Relaxed structures: Fm-3m LiBr(100) on P63mc BeO(10-10)

5 cells of LiBr(100) on 6 of BeO(10-10), with [001] along [1-210]; the film is strained by −1.2% and −3.7% in the plane and +2.0% along its normal. The learned potential PET-MAD placed the film on the substrate, for up to three pairs of terminations. DFT then relaxed up to 6 Å on each side of the interface, with the rest of the substrate held and the rest of the film rigid, and the same atoms of each slab alone.

The interface (84 Be, 35 Br, 35 Li and 84 O atoms), relaxed in r2SCAN+rVV10:
238
Lattice="-5.3774 0 0 -2.6887 -13.0987 0 0 0 48" pbc="T T F"
O -5.379 -10.356 6.933
O -2.69 -10.356 6.933
O -5.379 -5.989 6.933
O -2.69 -5.989 6.933
O -5.379 -1.623 6.933
O -2.69 -1.623 6.933
Be -5.379 -8.872 7.155
Be -2.69 -8.872 7.155
Be -5.379 -4.506 7.155
Be -2.69 -4.506 7.155
Be -5.379 -0.14 7.155
Be -2.69 -0.14 7.155
O -6.724 -12.56 7.632
O -4.035 -12.56 7.632
Be -6.723 -10.902 7.567
Be -4.034 -10.902 7.567
O -6.724 -8.194 7.632
O -4.035 -8.194 7.632
Be -4.034 -6.535 7.567
Be -1.345 -6.535 7.567
O -4.035 -3.828 7.632
O -1.346 -3.828 7.632
Be -4.034 -2.169 7.567
Be -1.345 -2.169 7.567
O -6.723 -10.377 9.225
O -4.034 -10.377 9.225
O -4.034 -6.01 9.225
O -1.345 -6.01 9.225
O -4.034 -1.644 9.225
O -1.345 -1.644 9.225
Be -6.722 -8.747 9.256
Be -4.033 -8.747 9.256
Be -4.033 -4.381 9.256
Be -1.344 -4.381 9.256
Be -4.033 -0.015 9.256
Be -1.344 -0.015 9.256
O -5.377 -12.562 9.983
O -2.689 -12.562 9.983
Be -5.378 -10.906 9.977
Be -2.689 -10.906 9.977
O -5.377 -8.195 9.983
O -2.689 -8.195 9.983
Be -5.378 -6.539 9.977
Be -2.689 -6.539 9.977
O -5.377 -3.829 9.983
O -2.689 -3.829 9.983
Be -5.378 -2.173 9.977
Be -2.689 -2.173 9.977
O -5.377 -10.383 11.538
O -2.689 -10.383 11.538
Be -5.377 -8.733 11.538
Be -2.689 -8.733 11.538
O -5.377 -6.016 11.538
O -2.689 -6.016 11.538
Be -5.377 -4.366 11.538
Be -2.689 -4.366 11.538
O -5.377 -1.65 11.538
O -2.689 -1.65 11.538
Be -2.689 0 11.538
Be 0 0 11.538
O -6.722 -12.566 12.314
O -4.033 -12.566 12.314
Be -6.722 -10.916 12.314
Be -4.033 -10.916 12.314
O -6.722 -8.2 12.314
O -4.033 -8.2 12.314
Be -4.033 -6.549 12.314
Be -1.344 -6.549 12.314
O -4.033 -3.833 12.314
O -1.344 -3.833 12.314
Be -4.033 -2.183 12.314
Be -1.344 -2.183 12.314
O -6.722 -10.383 13.866
O -4.033 -10.383 13.866
Be -6.722 -8.733 13.866
Be -4.033 -8.733 13.866
O -4.033 -6.016 13.866
O -1.344 -6.016 13.866
Be -4.033 -4.366 13.866
Be -1.344 -4.366 13.866
O -4.033 -1.65 13.866
O -1.344 -1.65 13.866
Be -4.033 0 13.866
Be -1.344 0 13.866
O -5.377 -12.566 14.643
O -2.689 -12.566 14.643
Be -5.377 -10.916 14.643
Be -2.689 -10.916 14.643
O -5.377 -8.2 14.643
O -2.689 -8.2 14.643
Be -5.377 -6.549 14.643
Be -2.689 -6.549 14.643
O -5.377 -3.833 14.643
O -2.689 -3.833 14.643
Be -5.377 -2.183 14.643
Be -2.689 -2.183 14.643
O -5.377 -10.383 16.195
O -2.689 -10.383 16.195
Be -5.377 -8.733 16.195
Be -2.689 -8.733 16.195
O -5.377 -6.016 16.195
O -2.689 -6.016 16.195
Be -5.377 -4.366 16.195
Be -2.689 -4.366 16.195
O -5.377 -1.65 16.195
O -2.689 -1.65 16.195
Be -2.689 0 16.195
Be 0 0 16.195
O -6.722 -12.566 16.971
O -4.033 -12.566 16.971
Be -6.722 -10.916 16.971
Be -4.033 -10.916 16.971
O -6.722 -8.2 16.971
O -4.033 -8.2 16.971
Be -4.033 -6.549 16.971
Be -1.344 -6.549 16.971
O -4.033 -3.833 16.971
O -1.344 -3.833 16.971
Be -4.033 -2.183 16.971
Be -1.344 -2.183 16.971
Be -6.722 -13.087 18.546
Be -4.033 -13.09 18.532
O -6.72 -10.386 18.54
O -4.033 -10.381 18.524
Be -6.721 -8.73 18.542
Be -4.033 -8.729 18.527
O -4.033 -6.009 18.524
O -1.344 -6.018 18.522
Be -1.344 -4.356 18.526
Be -4.033 -4.348 18.533
O -4.032 -1.65 18.543
O -1.344 -1.647 18.526
Be -5.376 -6.567 19.25
Be -2.689 -6.566 19.25
O -5.364 -12.564 19.293
O -2.702 -12.564 19.293
Be -5.362 -10.929 19.283
Be -2.703 -10.929 19.281
O -5.364 -8.195 19.283
O -2.702 -8.195 19.282
O -5.388 -3.828 19.279
O -2.678 -3.828 19.28
Be -5.393 -2.19 19.282
Be -2.672 -2.191 19.284
Be -5.37 -13.085 20.938
Be -2.697 -13.086 20.939
O -5.36 -10.373 20.895
O -2.703 -10.373 20.886
Be -5.368 -8.719 20.942
Be -2.696 -8.719 20.937
O -5.382 -6.01 20.864
O -2.683 -6.01 20.863
Be -5.377 -4.349 20.902
Be -2.689 -4.349 20.905
O -5.397 -1.654 20.9
O -2.666 -1.654 20.908
Be -6.722 -11.038 21.346
Be -4.033 -2.301 21.342
Be -6.721 -6.701 21.358
Be -4.032 -6.631 21.362
O -6.723 -12.524 21.514
O -6.722 -8.186 21.505
O -4.034 -3.785 21.505
Be -4.028 -10.993 21.563
O -4.031 -8.115 21.641
O -1.343 -3.878 21.62
Be -1.339 -2.32 21.577
O -4.035 -12.543 21.657
Li -4.099 -12.752 23.636
Li -1.318 -4.548 23.611
Li -3.988 -7.774 23.857
Br -3.951 -10.287 23.98
Br -1.258 -2.088 24.068
Br -3.952 -4.994 24.322
Br -6.642 -7.502 24.469
Br -6.633 -12.775 24.598
Li -6.641 -10.127 24.778
Li -3.954 -2.306 24.778
Li -6.633 -7.429 27.138
Li -3.944 -5.046 27.066
Li -6.625 -12.785 27.207
Br -3.945 -7.617 27.235
Br -1.256 -4.851 27.233
Br -3.94 -12.787 27.312
Br -6.633 -10.142 27.281
Br -3.944 -2.344 27.264
Li -3.944 -10.192 27.506
Li -1.255 -2.286 27.506
Br -6.632 -12.787 30.069
Li -3.944 -12.787 30.069
Li -6.632 -10.167 30.069
Br -3.944 -10.167 30.069
Br -6.632 -7.547 30.069
Li -3.944 -7.547 30.069
Br -3.944 -4.927 30.069
Li -1.255 -4.927 30.069
Li -3.944 -2.308 30.069
Br -1.255 -2.308 30.069
Li -6.632 -12.787 32.843
Br -3.944 -12.787 32.843
Br -6.632 -10.167 32.843
Li -3.944 -10.167 32.843
Li -6.632 -7.547 32.843
Br -3.944 -7.547 32.843
Li -3.944 -4.927 32.843
Br -1.255 -4.927 32.843
Br -3.944 -2.308 32.843
Li -1.255 -2.308 32.843
Br -6.632 -12.787 35.618
Li -3.944 -12.787 35.618
Li -6.632 -10.167 35.618
Br -3.944 -10.167 35.618
Br -6.632 -7.547 35.618
Li -3.944 -7.547 35.618
Br -3.944 -4.927 35.618
Li -1.255 -4.927 35.618
Li -3.944 -2.308 35.618
Br -1.255 -2.308 35.618
Br -3.945 -12.783 38.337
Br -6.634 -10.163 38.337
Br -3.945 -7.543 38.337
Br -1.256 -4.923 38.337
Br -3.945 -2.304 38.337
Li -6.629 -12.78 38.448
Li -3.94 -10.161 38.448
Li -6.629 -7.541 38.448
Li -3.94 -4.921 38.448
Li -1.251 -2.301 38.448
Li -3.939 -12.788 40.917
Li -6.628 -10.168 40.917
Li -3.939 -7.549 40.917
Li -1.251 -4.929 40.917
Li -3.939 -2.309 40.917
Br -6.627 -12.792 41.17
Br -3.938 -10.172 41.17
Br -6.626 -7.552 41.17
Br -3.938 -4.932 41.17
Br -1.249 -2.313 41.17

The strained slab of Fm-3m LiBr(100) alone (35 Br and 35 Li atoms), relaxed in r2SCAN+rVV10:
70
Lattice="-5.3774 0 0 -2.6887 -13.0987 0 0 0 30.24" pbc="T T F"
Br -6.625 -12.785 6.781
Br -3.935 -10.163 6.795
Br -6.622 -7.545 6.789
Br -3.94 -4.925 6.788
Br -1.248 -2.308 6.79
Li -6.625 -10.163 7.048
Li -3.94 -2.308 7.044
Li -3.945 -12.783 7.054
Li -3.935 -7.537 7.056
Li -1.255 -4.925 7.056
Li -6.623 -12.782 9.496
Li -3.94 -10.158 9.514
Li -6.626 -7.55 9.512
Li -3.936 -4.915 9.512
Li -1.249 -2.304 9.512
Br -3.935 -12.784 9.627
Br -6.625 -10.165 9.631
Br -3.935 -7.542 9.632
Br -1.246 -4.924 9.633
Br -3.937 -2.303 9.629
Br -6.628 -12.783 12.358
Li -3.939 -12.783 12.358
Li -6.628 -10.163 12.358
Br -3.939 -10.163 12.358
Br -6.628 -7.544 12.358
Li -3.939 -7.544 12.358
Br -3.939 -4.924 12.358
Li -1.25 -4.924 12.358
Li -3.939 -2.304 12.358
Br -1.25 -2.304 12.358
Li -6.628 -12.783 15.132
Br -3.939 -12.783 15.132
Br -6.628 -10.163 15.132
Li -3.939 -10.163 15.132
Li -6.628 -7.544 15.132
Br -3.939 -7.544 15.132
Li -3.939 -4.924 15.132
Br -1.25 -4.924 15.132
Br -3.939 -2.304 15.132
Li -1.25 -2.304 15.132
Br -6.628 -12.783 17.906
Li -3.939 -12.783 17.906
Li -6.628 -10.163 17.906
Br -3.939 -10.163 17.906
Br -6.628 -7.544 17.906
Li -3.939 -7.544 17.906
Br -3.939 -4.924 17.906
Li -1.25 -4.924 17.906
Li -3.939 -2.304 17.906
Br -1.25 -2.304 17.906
Br -3.941 -12.779 20.626
Br -6.629 -10.159 20.626
Br -3.941 -7.54 20.626
Br -1.252 -4.92 20.626
Br -3.941 -2.3 20.626
Li -6.624 -12.777 20.736
Li -3.936 -10.157 20.736
Li -6.624 -7.537 20.736
Li -3.936 -4.918 20.736
Li -1.247 -2.298 20.736
Li -3.935 -12.785 23.205
Li -6.624 -10.165 23.205
Li -3.935 -7.545 23.205
Li -1.246 -4.925 23.205
Li -3.935 -2.306 23.205
Br -6.622 -12.788 23.459
Br -3.933 -10.168 23.459
Br -6.622 -7.549 23.459
Br -3.933 -4.929 23.459
Br -1.245 -2.309 23.459
